Relaxed point defects in Pd12Cu6Sn (R-3)

Each is one defect in a periodic cell, named by the atoms that it adds and removes. Nearby atoms may have rearranged, and its site needn't be the most stable one. Unless it was free, the lattice is the bulk crystal's, which may come from another functional.

One interstitial H atom (Cu12HPd24Sn2), relaxed in r2SCAN with the lattice free:
39
Lattice="5.9145 -3.4148 4.4711 0 -6.8295 8.9423 5.9145 -10.2443 0" pbc="T T T"
Sn 5.919 -10.251 0.021
Cu 4.661 -7.385 2.214
Pd 2.543 -5.741 2.2
Pd 6.609 -11.705 2.266
Pd 6.833 -8.926 2.266
Cu 2.791 -3.075 2.272
Pd 9.613 -12.012 4.445
Pd 5.004 -11.576 4.444
Pd 7.523 -10.38 4.444
Pd 5.228 -8.796 4.444
Cu 3.132 -7.182 4.437
Pd 5.596 -6.171 4.445
Cu 7.176 -13.117 4.496
Cu 7.772 -7.728 4.496
Pd 3.38 -4.516 4.51
Cu 7.782 -14.545 6.744
Pd 10.228 -13.536 6.737
Pd 5.597 -12.997 6.671
Pd 8.139 -11.904 6.735
Sn 5.919 -10.251 6.689
Pd 3.701 -8.599 6.671
Pd 6.241 -7.501 6.735
Pd 1.625 -6.961 6.695
Cu 4.065 -5.944 6.685
Pd 8.461 -15.984 8.917
Cu 4.055 -12.786 8.908
Cu 4.655 -7.369 8.908
Pd 6.24 -14.334 8.981
Cu 8.722 -13.322 8.967
Pd 6.62 -11.717 8.957
Pd 4.298 -10.125 8.957
Pd 6.837 -8.91 8.957
Pd 2.222 -8.487 8.981
H 5.919 -10.251 10.062
Cu 9.03 -17.424 11.156
Pd 9.291 -14.761 11.206
Cu 7.183 -13.132 11.215
Pd 5 -11.592 11.166
Pd 5.217 -8.784 11.166
